Relaxed structures from a DFT study of Ti at the coincidence interface of Rh(111) with Ta-terminated WC-type TaN(0001)

They can include metastable forms and reference structures, such as a clean host or a free molecule. Learned potentials proposed many of the starting structures, and made any amorphous part.

A periodic cell (N39Rh95Ta52Ti), relaxed in r2SCAN with the first 42 atoms held:
187
Lattice="10.7495 0 0 -5.3747 9.3093 0 -5.3747 3.1031 24.1894" pbc="T T T"
Rh 2.995 0.157 0.047
Rh 0.379 0.377 0.047
Rh -3.879 7.311 0.047
N 0.799 2.875 20.367
N 3.673 3.554 20.371
N -4.192 4.278 20.402
N -1.276 5.026 20.371
N 1.623 5.718 20.35
N -6.252 6.426 20.367
N -3.349 7.147 20.393
N -0.427 7.853 20.367
N 2.473 8.575 20.371
N -5.403 9.31 20.393
N -2.502 10.007 20.393
N 0.404 10.711 20.402
N -7.465 11.475 20.402
Ta 0.372 4.586 21.834
Ta 3.23 5.201 21.834
Ta 1.268 7.368 21.834
Ta -3.751 8.821 21.839
Ta 5.277 3.033 21.867
Ta -2.529 3.896 21.867
Ta -4.65 5.93 21.858
Ta -1.665 6.715 21.858
Ta -6.618 8.068 21.858
Ta -0.798 9.489 21.858
Ta -8.628 10.225 21.867
Ta -5.806 11.045 21.858
Ta -2.97 11.681 21.858
Rh 0.361 3.271 24.041
Rh 3.103 3.512 24.026
Rh -1.027 5.54 24.026
Rh 1.623 5.718 23.971
Rh -6.376 5.848 24.041
Rh 0.135 8.035 24.041
Rh -7.955 8.103 24.026
Rh -5.049 8.054 24.039
Rh -2.438 8.081 24.039
Rh -3.767 10.329 24.039
Rh -3.614 5.725 24.094
Rh -6.501 10.251 24.094
Rh -1.139 10.488 24.094
Rh 5.683 1.816 2.131
Rh 8.35 1.876 2.131
Rh 4.304 4.124 2.134
Rh -1.097 4.195 2.135
Rh 1.635 4.167 2.122
Rh 6.965 4.155 2.131
Rh 0.275 6.485 2.121
Rh 2.963 6.504 2.123
Rh 1.666 8.837 2.134
Rh 3.001 1.797 2.166
Rh 0.29 1.899 2.174
Rh -2.461 6.487 2.167
Rh 5.598 6.473 2.174
Rh -3.75 8.822 2.246
Rh -1.016 8.783 2.175
Rh 4.333 8.873 2.166
Rh -1.069 1.091 4.321
Rh 4.335 1.055 4.32
Rh 7.012 1.058 4.324
Rh -2.409 3.408 4.325
Rh 0.284 3.412 4.34
Rh 2.959 3.387 4.34
Rh 5.642 3.382 4.325
Rh -3.772 5.702 4.32
Rh -1.063 5.728 4.341
Rh 1.624 5.719 4.324
Rh 4.29 5.712 4.34
Rh 0.296 8.032 4.34
Rh 2.974 8.042 4.34
Rh 1.626 1.073 4.375
Rh -5.103 8.045 4.376
Rh -2.402 8.04 4.376
Rh -1.068 2.607 6.512
Rh 1.603 2.624 6.548
Rh 4.29 2.623 6.51
Rh 6.997 2.616 6.494
Rh 5.662 4.945 6.512
Rh -2.393 4.957 6.51
Rh 4.31 7.25 6.547
Rh -1.048 7.284 6.546
Rh 0.272 9.605 6.512
Rh 2.969 9.578 6.509
Rh 0.283 4.948 6.554
Rh 2.96 4.945 6.553
Rh -3.742 7.283 6.552
Rh 1.623 7.265 6.553
Rh -5.092 9.582 6.552
Rh -2.425 9.602 6.553
Rh 0.257 1.79 8.732
Rh 2.917 1.845 8.716
Rh 8.332 1.784 8.658
Rh 5.607 1.877 8.657
Rh -1.041 4.144 8.714
Rh -3.699 4.189 8.658
Rh 4.318 4.201 8.714
Rh -5.042 6.502 8.73
Rh -2.381 6.534 8.716
Rh 1.589 8.814 8.715
Rh 4.33 8.78 8.716
Rh -1.1 8.865 8.732
Rh 1.623 4.16 8.765
Rh 0.271 6.499 8.766
Rh 2.973 6.502 8.765
Ti -3.753 8.823 8.758
Rh -2.365 3.288 10.817
Rh 5.725 3.483 10.819
Rh 1.51 10.392 10.818
Rh 0.342 3.317 11.021
Rh 3.053 3.514 11.032
Rh -1.001 5.583 11.033
Rh -3.614 5.697 10.961
Rh 4.342 5.812 11.02
Rh -5.077 8.021 11.017
Rh 0.182 8.032 11.021
Rh -2.396 8.076 11.016
Rh 2.817 8.062 11.032
Rh -6.529 10.268 10.962
Rh -3.782 10.371 11.018
Rh -1.111 10.506 10.962
Rh 1.623 5.72 11.114
Ta -0.438 1.732 13.207
Ta 2.41 2.376 13.215
Ta 5.285 3.034 13.196
Ta -2.532 3.89 13.196
Ta 0.371 4.583 13.245
Ta 3.233 5.2 13.245
Ta -4.643 5.925 13.207
Ta -1.666 6.709 13.214
Ta 1.267 7.371 13.245
Ta 4.126 8.07 13.215
Ta -3.752 8.821 13.203
Ta -0.8 9.497 13.207
Ta 2.116 10.231 13.196
N -2.088 2.163 14.668
N 0.8 2.875 14.7
N 3.674 3.553 14.698
N -4.191 4.282 14.668
N -1.277 5.025 14.697
N 1.623 5.719 14.723
N 4.498 6.427 14.7
N -3.35 7.148 14.666
N -0.427 7.853 14.7
N 2.474 8.576 14.697
N -5.401 9.311 14.667
N -2.503 10.005 14.666
N 0.4 10.71 14.668
Ta 2.452 2.37 16.097
Ta 5.344 3.083 16.09
Ta -2.519 3.814 16.09
Ta 0.379 4.529 16.108
Ta 3.275 5.235 16.108
Ta -4.587 5.954 16.093
Ta -1.691 6.675 16.097
Ta 1.216 7.391 16.108
Ta -6.641 8.11 16.097
Ta -3.751 8.821 16.086
Ta -0.85 9.531 16.093
Ta 2.045 10.257 16.09
Ta -5.817 10.979 16.093
N 0.797 2.853 17.534
N 3.694 3.558 17.534
N -4.171 4.282 17.533
N -1.283 5.005 17.534
N 1.623 5.718 17.536
N -6.231 6.435 17.534
N -3.345 7.15 17.531
N -0.445 7.867 17.534
N 2.459 8.592 17.534
N -5.402 9.305 17.532
N -2.507 10.009 17.532
N 0.389 10.728 17.533
N -7.473 11.454 17.533
Ta 5.344 3.083 18.977
Ta -2.519 3.814 18.977
Ta 0.379 4.529 18.964
Ta 3.275 5.235 18.964
Ta -4.587 5.953 18.973
Ta -1.691 6.674 18.971
Ta 1.216 7.39 18.964
Ta -6.641 8.11 18.971
Ta -3.752 8.821 18.971
Ta -0.85 9.531 18.973
Ta -8.704 10.258 18.977
Ta -5.817 10.979 18.973
Ta -2.922 11.679 18.971

A periodic cell (N39Rh95Ta52Ti), relaxed in r2SCAN with the first 42 atoms held:
187
Lattice="10.7495 0 0 -5.3747 9.3093 0 -5.3747 3.1031 24.1894" pbc="T T T"
Rh 2.995 0.157 0.047
Rh 0.379 0.377 0.047
Rh -3.879 7.311 0.047
N 0.799 2.875 20.367
N 3.673 3.554 20.371
N -4.192 4.278 20.402
N -1.276 5.026 20.371
N 1.623 5.718 20.35
N -6.252 6.426 20.367
N -3.349 7.147 20.393
N -0.427 7.853 20.367
N 2.473 8.575 20.371
N -5.403 9.31 20.393
N -2.502 10.007 20.393
N 0.404 10.711 20.402
N -7.465 11.475 20.402
Ta 0.372 4.586 21.834
Ta 3.23 5.201 21.834
Ta 1.268 7.368 21.834
Ta -3.751 8.821 21.839
Ta 5.277 3.033 21.867
Ta -2.529 3.896 21.867
Ta -4.65 5.93 21.858
Ta -1.665 6.715 21.858
Ta -6.618 8.068 21.858
Ta -0.798 9.489 21.858
Ta -8.628 10.225 21.867
Ta -5.806 11.045 21.858
Ta -2.97 11.681 21.858
Rh 0.361 3.271 24.041
Rh 3.103 3.512 24.026
Rh -1.027 5.54 24.026
Rh 1.623 5.718 23.971
Rh -6.376 5.848 24.041
Rh 0.135 8.035 24.041
Rh -7.955 8.103 24.026
Rh -5.049 8.054 24.039
Rh -2.438 8.081 24.039
Rh -3.767 10.329 24.039
Rh -3.614 5.725 24.094
Rh -6.501 10.251 24.094
Rh -1.139 10.488 24.094
Rh 5.686 1.827 2.13
Rh 8.354 1.885 2.13
Rh 4.311 4.132 2.134
Rh -1.096 4.204 2.128
Rh 1.642 4.175 2.122
Rh 6.966 4.164 2.135
Rh 0.279 6.495 2.119
Rh 2.968 6.512 2.122
Rh 1.67 8.847 2.129
Rh 3.009 1.805 2.166
Rh 0.294 1.902 2.174
Rh -2.461 6.496 2.167
Rh 5.604 6.481 2.179
Rh -3.746 8.828 2.241
Rh -1.013 8.795 2.181
Rh 4.336 8.88 2.17
Rh -1.05 1.095 4.346
Rh 1.621 1.098 4.35
Rh 4.329 1.062 4.347
Rh 7.029 1.078 4.298
Rh -2.401 3.419 4.324
Rh 0.292 3.428 4.336
Rh 2.967 3.402 4.34
Rh 5.648 3.394 4.329
Rh -1.054 5.726 4.313
Rh 1.628 5.734 4.325
Rh 4.295 5.725 4.34
Rh 0.305 8.046 4.338
Rh 2.976 8.055 4.339
Rh -3.76 5.732 4.351
Rh -5.096 8.059 4.38
Rh -2.39 8.053 4.376
Rh -1.057 2.629 6.518
Rh 1.615 2.639 6.54
Rh 4.3 2.645 6.518
Rh 7.004 2.625 6.485
Rh -2.373 4.971 6.508
Rh 0.295 4.968 6.54
Rh 5.671 4.958 6.522
Rh -3.726 7.287 6.546
Rh 4.315 7.27 6.55
Rh -5.088 9.608 6.537
Rh 0.278 9.615 6.525
Rh 2.965 9.597 6.508
Rh 2.964 4.964 6.556
Rh -1.031 7.306 6.55
Rh 1.63 7.284 6.552
Rh -2.384 9.617 6.56
Rh 0.27 1.813 8.734
Rh 8.332 1.808 8.655
Rh 2.948 1.872 8.715
Rh 5.609 1.891 8.662
Rh -3.685 4.2 8.661
Rh -1.024 4.171 8.703
Rh 4.33 4.221 8.716
Rh -5.026 6.516 8.739
Rh -2.352 6.551 8.712
Rh -3.722 8.839 8.723
Rh 1.579 8.835 8.717
Rh 4.325 8.804 8.716
Ti -1.07 8.884 8.743
Rh 1.637 4.186 8.769
Rh 0.288 6.517 8.759
Rh 2.975 6.525 8.768
Rh -2.35 3.325 10.806
Rh 5.743 3.531 10.843
Rh 1.519 10.434 10.823
Rh 0.356 3.341 11.011
Rh 3.069 3.549 11.036
Rh -0.979 5.63 11.016
Rh -3.592 5.728 10.969
Rh 4.347 5.855 11.026
Rh -5.05 8.049 11.017
Rh -2.395 8.125 11.02
Rh 0.202 8.079 11.006
Rh 2.82 8.09 11.031
Rh -6.529 10.295 10.956
Rh -3.774 10.38 11.013
Rh -1.094 10.57 10.984
Rh 1.638 5.747 11.118
Ta -0.437 1.728 13.204
Ta 2.402 2.369 13.209
Ta 5.28 3.028 13.202
Ta -2.539 3.878 13.194
Ta 0.366 4.582 13.241
Ta 3.234 5.195 13.246
Ta -4.646 5.922 13.206
Ta -1.677 6.698 13.214
Ta 1.266 7.365 13.243
Ta 4.13 8.063 13.211
Ta -3.764 8.817 13.209
Ta -0.814 9.479 13.206
Ta 2.113 10.216 13.196
N -2.091 2.154 14.665
N 0.797 2.87 14.698
N 3.674 3.551 14.7
N -4.195 4.276 14.668
N -1.281 5.018 14.696
N 1.621 5.716 14.72
N 4.497 6.423 14.701
N -3.355 7.143 14.668
N -0.435 7.847 14.701
N 2.469 8.568 14.698
N -5.404 9.306 14.668
N -2.507 10.002 14.666
N 0.395 10.701 14.665
Ta 2.45 2.367 16.095
Ta 5.341 3.079 16.091
Ta -2.521 3.808 16.089
Ta 0.377 4.525 16.106
Ta 3.274 5.232 16.108
Ta -4.589 5.949 16.094
Ta -1.694 6.67 16.096
Ta 1.212 7.386 16.107
Ta -6.644 8.106 16.097
Ta -3.754 8.818 16.088
Ta -0.854 9.527 16.092
Ta 2.042 10.252 16.089
Ta -5.82 10.975 16.092
N 0.795 2.85 17.533
N 3.692 3.555 17.534
N -4.172 4.279 17.533
N -1.284 5.002 17.533
N 1.621 5.716 17.535
N -6.233 6.432 17.534
N -3.346 7.147 17.532
N -0.447 7.864 17.534
N 2.457 8.588 17.534
N -5.404 9.302 17.532
N -2.509 10.007 17.531
N 0.388 10.724 17.533
N -7.475 11.451 17.533
Ta 5.343 3.081 18.978
Ta -2.52 3.812 18.977
Ta 0.378 4.528 18.964
Ta 3.274 5.234 18.964
Ta -4.588 5.952 18.973
Ta -1.692 6.673 18.971
Ta 1.215 7.389 18.964
Ta -6.642 8.109 18.971
Ta -3.752 8.82 18.971
Ta -0.851 9.53 18.972
Ta -8.705 10.256 18.977
Ta -5.818 10.977 18.972
Ta -2.923 11.678 18.971

A periodic cell (N39Rh95Ta52Ti), relaxed in r2SCAN with the first 42 atoms held:
187
Lattice="10.7495 0 0 -5.3747 9.3093 0 -5.3747 3.1031 24.1894" pbc="T T T"
Rh 2.995 0.157 0.047
Rh 0.379 0.377 0.047
Rh -3.879 7.311 0.047
N 0.799 2.875 20.367
N 3.673 3.554 20.371
N -4.192 4.278 20.402
N -1.276 5.026 20.371
N 1.623 5.718 20.35
N -6.252 6.426 20.367
N -3.349 7.147 20.393
N -0.427 7.853 20.367
N 2.473 8.575 20.371
N -5.403 9.31 20.393
N -2.502 10.007 20.393
N 0.404 10.711 20.402
N -7.465 11.475 20.402
Ta 0.372 4.586 21.834
Ta 3.23 5.201 21.834
Ta 1.268 7.368 21.834
Ta -3.751 8.821 21.839
Ta 5.277 3.033 21.867
Ta -2.529 3.896 21.867
Ta -4.65 5.93 21.858
Ta -1.665 6.715 21.858
Ta -6.618 8.068 21.858
Ta -0.798 9.489 21.858
Ta -8.628 10.225 21.867
Ta -5.806 11.045 21.858
Ta -2.97 11.681 21.858
Rh 0.361 3.271 24.041
Rh 3.103 3.512 24.026
Rh -1.027 5.54 24.026
Rh 1.623 5.718 23.971
Rh -6.376 5.848 24.041
Rh 0.135 8.035 24.041
Rh -7.955 8.103 24.026
Rh -5.049 8.054 24.039
Rh -2.438 8.081 24.039
Rh -3.767 10.329 24.039
Rh -3.614 5.725 24.094
Rh -6.501 10.251 24.094
Rh -1.139 10.488 24.094
Rh 5.679 1.815 2.13
Rh 8.343 1.874 2.134
Rh 4.299 4.124 2.129
Rh -1.104 4.192 2.132
Rh 1.63 4.167 2.12
Rh 6.959 4.152 2.129
Rh 0.27 6.487 2.122
Rh 2.958 6.506 2.123
Rh 1.661 8.839 2.133
Rh 2.998 1.796 2.174
Rh 0.283 1.895 2.173
Rh -2.467 6.489 2.167
Rh 5.593 6.475 2.178
Rh -3.76 8.825 2.241
Rh -1.021 8.788 2.176
Rh 4.325 8.875 2.17
Rh -1.065 1.083 4.349
Rh 4.309 1.051 4.347
Rh 6.999 1.059 4.328
Rh -2.418 3.408 4.327
Rh 0.264 3.423 4.311
Rh 2.949 3.39 4.339
Rh 5.643 3.389 4.299
Rh -3.778 5.715 4.343
Rh -1.068 5.725 4.339
Rh 1.614 5.717 4.326
Rh 4.278 5.709 4.34
Rh -2.409 8.021 4.349
Rh 0.285 8.033 4.341
Rh 2.961 8.04 4.34
Rh 1.618 1.077 4.377
Rh -5.112 8.045 4.379
Rh -1.073 2.616 6.511
Rh 4.272 2.627 6.521
Rh 6.98 2.618 6.485
Rh 0.276 4.942 6.545
Rh 5.646 4.938 6.508
Rh -2.397 4.952 6.518
Rh 4.297 7.247 6.549
Rh -3.748 7.273 6.537
Rh -1.06 7.286 6.542
Rh -5.112 9.592 6.543
Rh -2.421 9.622 6.549
Rh 0.262 9.608 6.521
Rh 2.949 9.579 6.518
Rh 1.609 2.621 6.569
Rh 2.944 4.945 6.553
Rh 1.606 7.26 6.557
Rh 0.24 1.796 8.727
Rh 8.307 1.786 8.665
Ti 2.909 1.866 8.732
Rh 5.593 1.885 8.66
Rh -1.048 4.135 8.712
Rh 4.301 4.201 8.706
Rh 7.03 4.179 8.656
Rh -2.388 6.525 8.713
Rh 5.691 6.495 8.737
Rh -3.762 8.837 8.723
Rh 1.564 8.818 8.719
Rh 4.303 8.786 8.717
Rh -1.11 8.886 8.735
Rh 1.622 4.152 8.766
Rh 0.255 6.497 8.77
Rh 2.951 6.501 8.767
Rh -2.393 3.286 10.816
Rh 5.696 3.488 10.82
Rh 1.473 10.392 10.842
Rh 0.329 3.308 11.018
Rh 3.037 3.543 11.03
Rh -1.012 5.574 11.025
Rh -3.627 5.693 10.955
Rh 4.325 5.83 11.023
Rh -5.076 8.024 11.019
Rh 0.154 8.026 11.033
Rh -2.422 8.103 11.01
Rh 2.79 8.069 11.029
Rh -6.561 10.268 10.974
Rh -3.821 10.347 11.012
Rh -1.15 10.523 10.969
Rh 1.608 5.728 11.116
Ta -0.43 1.729 13.207
Ta 2.416 2.361 13.208
Ta 5.291 3.035 13.201
Ta -2.527 3.893 13.195
Ta 0.37 4.584 13.241
Ta 3.236 5.2 13.245
Ta -4.641 5.928 13.205
Ta -1.667 6.716 13.205
Ta 1.275 7.373 13.246
Ta -6.614 8.069 13.208
Ta -3.748 8.816 13.21
Ta -0.787 9.489 13.205
Ta 2.117 10.229 13.203
N -2.083 2.162 14.667
N 0.805 2.872 14.697
N 3.681 3.552 14.697
N -4.186 4.283 14.668
N -1.273 5.025 14.695
N 1.626 5.718 14.721
N 4.502 6.427 14.699
N -3.346 7.149 14.667
N -0.427 7.857 14.697
N 2.475 8.577 14.7
N -5.4 9.308 14.667
N -2.499 10.004 14.667
N 0.406 10.709 14.67
Ta 2.456 2.37 16.094
Ta 5.347 3.083 16.091
Ta -2.515 3.814 16.089
Ta 0.382 4.528 16.106
Ta 3.278 5.235 16.107
Ta -4.584 5.954 16.093
Ta -1.688 6.674 16.095
Ta 1.217 7.391 16.108
Ta -6.639 8.11 16.096
Ta -3.749 8.821 16.088
Ta -0.848 9.532 16.093
Ta 2.049 10.257 16.092
Ta -5.814 10.978 16.093
N 0.799 2.853 17.533
N 3.696 3.558 17.534
N -4.168 4.282 17.533
N -1.28 5.005 17.533
N 1.625 5.718 17.535
N -6.229 6.435 17.534
N -3.342 7.15 17.531
N -0.443 7.867 17.533
N 2.46 8.591 17.535
N -5.4 9.304 17.531
N -2.506 10.01 17.531
N 0.391 10.727 17.534
N -7.47 11.454 17.534
Ta 5.345 3.083 18.978
Ta -2.518 3.814 18.977
Ta 0.38 4.529 18.964
Ta 3.276 5.235 18.964
Ta -4.586 5.953 18.972
Ta -1.69 6.674 18.97
Ta 1.216 7.39 18.964
Ta -6.641 8.11 18.971
Ta -3.751 8.821 18.971
Ta -0.849 9.531 18.973
Ta -8.703 10.258 18.978
Ta -5.816 10.979 18.972
Ta -2.922 11.679 18.97

A periodic cell (N39Rh95Ta52Ti), relaxed in r2SCAN with the first 42 atoms held:
187
Lattice="10.7495 0 0 -5.3747 9.3093 0 -5.3747 3.1031 24.1894" pbc="T T T"
Rh 2.995 0.157 0.047
Rh 0.379 0.377 0.047
Rh -3.879 7.311 0.047
N 0.799 2.875 20.367
N 3.673 3.554 20.371
N -4.192 4.278 20.402
N -1.276 5.026 20.371
N 1.623 5.718 20.35
N -6.252 6.426 20.367
N -3.349 7.147 20.393
N -0.427 7.853 20.367
N 2.473 8.575 20.371
N -5.403 9.31 20.393
N -2.502 10.007 20.393
N 0.404 10.711 20.402
N -7.465 11.475 20.402
Ta 0.372 4.586 21.834
Ta 3.23 5.201 21.834
Ta 1.268 7.368 21.834
Ta -3.751 8.821 21.839
Ta 5.277 3.033 21.867
Ta -2.529 3.896 21.867
Ta -4.65 5.93 21.858
Ta -1.665 6.715 21.858
Ta -6.618 8.068 21.858
Ta -0.798 9.489 21.858
Ta -8.628 10.225 21.867
Ta -5.806 11.045 21.858
Ta -2.97 11.681 21.858
Rh 0.361 3.271 24.041
Rh 3.103 3.512 24.026
Rh -1.027 5.54 24.026
Rh 1.623 5.718 23.971
Rh -6.376 5.848 24.041
Rh 0.135 8.035 24.041
Rh -7.955 8.103 24.026
Rh -5.049 8.054 24.039
Rh -2.438 8.081 24.039
Rh -3.767 10.329 24.039
Rh -3.614 5.725 24.094
Rh -6.501 10.251 24.094
Rh -1.139 10.488 24.094
Rh 5.685 1.809 2.129
Rh 8.346 1.871 2.129
Rh 4.308 4.117 2.132
Rh 6.964 4.148 2.133
Rh -1.102 4.188 2.135
Rh 1.633 4.162 2.12
Rh 0.271 6.479 2.12
Rh 2.965 6.499 2.119
Rh 1.664 8.832 2.136
Rh 3.003 1.788 2.167
Rh 0.287 1.889 2.178
Rh -2.465 6.479 2.171
Rh 5.602 6.466 2.178
Rh -3.751 8.814 2.245
Rh -1.019 8.776 2.175
Rh 4.331 8.867 2.166
Rh 4.312 1.044 4.321
Rh 7.011 1.043 4.324
Rh -1.05 1.08 4.323
Rh -2.408 3.395 4.329
Rh 0.284 3.406 4.338
Rh 2.959 3.38 4.337
Rh 5.641 3.369 4.327
Rh -3.769 5.706 4.349
Rh -1.058 5.717 4.342
Rh 1.623 5.698 4.302
Rh 4.286 5.701 4.339
Rh 0.3 8.022 4.339
Rh 2.968 8.03 4.335
Rh 1.626 1.066 4.377
Rh -5.11 8.035 4.38
Rh -2.397 8.03 4.381
Rh -1.073 2.592 6.515
Rh 4.289 2.611 6.506
Rh 6.995 2.598 6.489
Rh -2.382 4.937 6.519
Rh 0.289 4.939 6.547
Rh 2.949 4.937 6.543
Rh 5.653 4.927 6.517
Rh 4.297 7.237 6.546
Rh -3.742 7.26 6.544
Rh -5.111 9.581 6.537
Rh -2.408 9.597 6.54
Rh 0.291 9.584 6.537
Rh 2.954 9.558 6.513
Rh 1.599 2.62 6.55
Rh -1.037 7.269 6.551
Rh 1.623 7.261 6.567
Rh 0.238 1.777 8.733
Rh 2.928 1.843 8.712
Rh 8.302 1.75 8.658
Rh 5.606 1.872 8.651
Rh -1.044 4.118 8.717
Rh 4.321 4.185 8.711
Rh 7.05 4.16 8.659
Rh -2.376 6.505 8.718
Rh 5.698 6.48 8.732
Rh -3.76 8.808 8.725
Ti 1.588 8.789 8.73
Rh 4.295 8.762 8.715
Rh -1.077 8.855 8.738
Rh 1.62 4.157 8.765
Rh 0.276 6.493 8.769
Rh 2.967 6.485 8.767
Rh -2.377 3.253 10.833
Rh 5.723 3.459 10.821
Rh 1.488 10.359 10.828
Rh 0.336 3.297 11.019
Rh 3.05 3.501 11.02
Rh -1.015 5.549 11.033
Rh -3.621 5.669 10.959
Rh 4.347 5.785 11.016
Rh -5.076 8.002 11.02
Rh 0.138 7.975 11.047
Rh 2.818 8.026 11.007
Rh -2.42 8.075 11.015
Rh -6.56 10.239 10.969
Rh -3.803 10.338 11.008
Rh -1.114 10.487 10.956
Rh 1.613 5.711 11.118
Ta -0.438 1.733 13.202
Ta 2.405 2.368 13.206
Ta 5.283 3.042 13.198
Ta -2.531 3.898 13.197
Ta 0.368 4.586 13.244
Ta 3.233 5.2 13.243
Ta -4.643 5.938 13.204
Ta -1.666 6.718 13.207
Ta 1.273 7.378 13.249
Ta -6.62 8.081 13.209
Ta -3.752 8.825 13.206
Ta -0.797 9.504 13.207
Ta 2.121 10.228 13.204
N -2.087 2.168 14.667
N 0.799 2.874 14.697
N 3.674 3.556 14.697
N -4.191 4.287 14.665
N -1.275 5.027 14.698
N 1.623 5.721 14.721
N 4.499 6.431 14.698
N -3.348 7.152 14.666
N -0.427 7.857 14.7
N 2.472 8.586 14.703
N -5.404 9.309 14.665
N -2.504 10.008 14.666
N 0.4 10.714 14.669
Ta 2.452 2.372 16.094
Ta 5.343 3.087 16.09
Ta -2.518 3.816 16.09
Ta 0.379 4.531 16.107
Ta 3.275 5.238 16.106
Ta -4.587 5.957 16.092
Ta -1.69 6.677 16.095
Ta 1.215 7.394 16.109
Ta -6.642 8.112 16.096
Ta -3.751 8.823 16.087
Ta -0.85 9.534 16.093
Ta 2.045 10.261 16.092
Ta -5.817 10.981 16.092
N 0.797 2.854 17.533
N 3.694 3.56 17.533
N -4.171 4.284 17.533
N -1.282 5.007 17.534
N 1.623 5.72 17.536
N -6.231 6.437 17.533
N -3.344 7.151 17.531
N -0.445 7.869 17.534
N 2.459 8.593 17.535
N -5.402 9.306 17.531
N -2.508 10.011 17.531
N 0.389 10.73 17.534
N -7.472 11.456 17.534
Ta 5.343 3.084 18.977
Ta -2.519 3.815 18.977
Ta 0.379 4.53 18.964
Ta 3.275 5.236 18.964
Ta -4.587 5.954 18.972
Ta -1.691 6.675 18.97
Ta 1.216 7.391 18.965
Ta -6.641 8.111 18.971
Ta -3.751 8.822 18.971
Ta -0.85 9.533 18.973
Ta -8.704 10.259 18.978
Ta -5.817 10.98 18.972
Ta -2.923 11.68 18.97
